Relaxed point defects in Ca2Si (Pnma)

Each is one defect in a periodic cell, named by the atoms that it adds and removes. Nearby atoms may have rearranged, and its site needn't be the most stable one. Unless it was free, the lattice is the bulk crystal's, which may come from another functional.

One Si vacancy (Ca64Si31, charge +2), relaxed in r2SCAN:
95
Lattice="7.6189 -9.6303 9.007 -7.6189 -9.6303 9.007 7.6189 -9.6303 -9.007" pbc="T T T"
Ca 7.319 -11.004 -7.322
Si 5.731 -13.234 -5.469
Si 5.839 -8.429 -5.509
Ca 8.79 -13.265 -5.163
Ca 6.462 -10.826 -3.837
Ca 3.954 -13.237 -2.915
Ca 3.96 -8.428 -2.934
Ca 7.758 -13.251 -1.61
Si 5.684 -10.838 -0.962
Si 5.644 -15.669 -0.945
Ca 2.611 -15.663 -0.682
Ca 10.262 -15.657 -0.673
Ca 2.638 -10.839 -0.679
Ca 2.637 -6.016 -0.68
Ca 4.981 -13.233 0.649
Ca 5.095 -18.058 0.666
Ca 12.588 -18.058 0.666
Ca 4.986 -8.428 0.662
Si 9.524 -18.059 0.944
Si 1.936 -13.282 0.95
Si 9.522 -13.243 0.924
Si 1.937 -8.428 0.94
Si 1.937 -3.574 0.951
Ca 7.482 -20.503 1.586
Ca 7.482 -15.613 1.586
Ca -0.172 -10.833 1.595
Ca 7.467 -10.834 1.582
Ca -0.172 -6.022 1.596
Ca -0.299 -15.483 1.685
Ca 11.247 -20.452 2.893
Ca 11.248 -15.664 2.893
Ca 3.659 -10.825 2.907
Ca 3.659 -6.031 2.908
Ca 3.755 -20.621 2.966
Ca 3.753 -15.498 2.962
Si 5.644 -18.059 3.548
Si -1.886 -13.252 3.539
Si -1.876 -8.428 3.545
Si 5.759 -22.882 3.558
Si 5.756 -13.237 3.558
Si 5.737 -8.428 3.578
Ca 8.799 -22.887 3.833
Ca 1.266 -18.059 3.757
Ca 8.724 -18.059 3.813
Ca 1.172 -13.222 3.842
Ca 8.797 -13.231 3.833
Ca 1.16 -8.428 3.82
Ca 6.457 -20.468 5.193
Ca -1.156 -15.661 5.17
Ca 6.455 -15.65 5.194
Ca -1.184 -10.838 5.166
Ca 6.435 -10.849 5.162
Ca -1.186 -6.018 5.166
Si 1.882 -20.461 5.405
Si 9.493 -20.452 5.431
Si 1.884 -15.657 5.402
Si 9.492 -15.665 5.43
Si 1.869 -10.831 5.455
Si 1.868 -6.026 5.456
Ca 3.959 -22.877 6.102
Ca 3.95 -18.06 6.102
Ca -3.664 -13.25 6.092
Ca 3.958 -13.241 6.104
Ca -3.642 -8.429 6.065
Ca 3.935 -8.428 6.085
Ca 7.757 -22.885 7.415
Ca 0.141 -18.06 7.378
Ca 7.768 -18.059 7.432
Ca 0.14 -13.236 7.396
Ca 7.756 -13.232 7.416
Ca 0.163 -8.428 7.377
Si -1.936 -15.65 8.045
Si 5.714 -25.287 8.083
Si 5.677 -20.47 8.062
Si 5.676 -15.649 8.063
Si -1.975 -10.817 8.062
Si 5.714 -10.83 8.084
Ca 2.618 -20.462 8.311
Ca 2.617 -15.656 8.309
Ca -5.009 -10.823 8.325
Ca 2.643 -10.83 8.334
Ca 4.918 -22.844 9.663
Ca 4.961 -18.059 9.663
Ca -2.636 -13.255 9.657
Ca 4.916 -13.273 9.662
Si 1.915 -18.059 9.928
Si 1.901 -13.244 9.929
Ca -0.152 -15.653 10.589
Ca 3.65 -20.444 11.905
Ca 3.649 -15.674 11.904
Ca 1.161 -18.059 12.816
Ca -1.18 -15.638 14.169
Si 1.867 -20.448 14.465
Si 1.869 -15.671 14.464
Ca 0.05 -18.06 16.297

One Ca vacancy (Ca63Si32, charge -2), relaxed in r2SCAN:
95
Lattice="7.6189 -9.6303 9.007 -7.6189 -9.6303 9.007 7.6189 -9.6303 -9.007" pbc="T T T"
Ca 7.513 -10.741 -7.321
Si 5.733 -13.22 -5.408
Si 5.841 -8.414 -5.421
Ca 8.778 -13.281 -5.183
Ca 6.492 -10.816 -3.82
Ca 3.949 -13.201 -2.896
Ca 3.974 -8.419 -2.889
Ca 7.828 -13.165 -1.608
Si 5.681 -15.62 -0.929
Si 5.664 -10.795 -0.936
Ca 2.624 -15.618 -0.676
Ca 10.252 -15.635 -0.622
Ca 2.602 -10.824 -0.645
Ca 2.605 -6.005 -0.646
Ca 4.922 -18.038 0.63
Ca 12.63 -18.045 0.697
Ca 5.023 -13.207 0.681
Ca 4.969 -8.414 0.695
Si 9.591 -13.153 0.909
Si 1.91 -18.043 0.964
Si 9.599 -18.046 0.969
Si 1.97 -13.244 0.962
Si 1.95 -8.413 0.991
Si 1.975 -3.583 0.962
Ca 7.577 -10.794 1.527
Ca 7.415 -15.699 1.646
Ca 7.41 -20.379 1.651
Ca -0.101 -15.716 1.689
Ca -0.121 -10.841 1.668
Ca -0.125 -5.986 1.667
Ca 3.658 -20.527 2.874
Ca 11.295 -20.431 2.949
Ca 11.294 -15.658 2.948
Ca 3.658 -15.562 2.879
Ca 3.688 -10.811 2.922
Ca 3.688 -6.019 2.919
Si 5.784 -18.039 3.384
Si 5.722 -22.833 3.619
Si 5.729 -13.256 3.612
Si -1.89 -13.234 3.601
Si -1.875 -8.416 3.589
Si 5.759 -8.414 3.58
Ca 8.747 -22.82 3.822
Ca 8.759 -13.269 3.826
Ca 1.155 -13.177 3.824
Ca 8.743 -18.045 3.859
Ca 1.161 -8.411 3.858
Ca 1.537 -18.045 4.048
Ca -1.128 -15.643 5.187
Ca -1.204 -10.829 5.215
Ca 6.484 -10.825 5.167
Ca -1.201 -6 5.208
Ca 6.179 -20.281 5.271
Ca 6.195 -15.795 5.272
Si 1.836 -20.617 5.432
Si 1.833 -15.474 5.432
Si 9.44 -20.435 5.465
Si 9.445 -15.657 5.467
Si 1.87 -10.789 5.471
Si 1.872 -6.037 5.474
Ca 3.937 -22.953 6.12
Ca -3.668 -13.253 6.115
Ca 3.936 -13.135 6.113
Ca -3.67 -8.412 6.083
Ca 3.974 -8.415 6.141
Ca 7.753 -22.822 7.396
Ca 0.139 -18.044 7.436
Ca 0.217 -13.299 7.398
Ca 7.76 -13.264 7.4
Ca 0.15 -8.41 7.43
Ca 7.804 -18.047 7.45
Si 5.702 -25.287 8.068
Ca 2.869 -20.272 8.15
Ca 2.868 -15.82 8.147
Si -1.955 -15.661 8.071
Si -1.934 -10.833 8.084
Si 5.7 -10.803 8.064
Si 5.868 -20.518 8.218
Si 5.869 -15.567 8.215
Ca -4.99 -10.835 8.331
Ca 2.626 -10.827 8.383
Ca 5.021 -22.895 9.714
Ca 5.086 -18.042 9.665
Ca -2.586 -13.25 9.693
Ca 5.017 -13.193 9.713
Si 1.972 -13.309 9.919
Si 1.99 -18.047 9.978
Ca -0.039 -15.673 10.529
Ca 3.661 -15.625 11.847
Ca 3.661 -20.459 11.85
Ca 1.183 -18.043 12.855
Ca -1.135 -15.636 14.177
Si 1.897 -20.467 14.436
Si 1.897 -15.616 14.433
Ca 0.145 -18.045 16.428
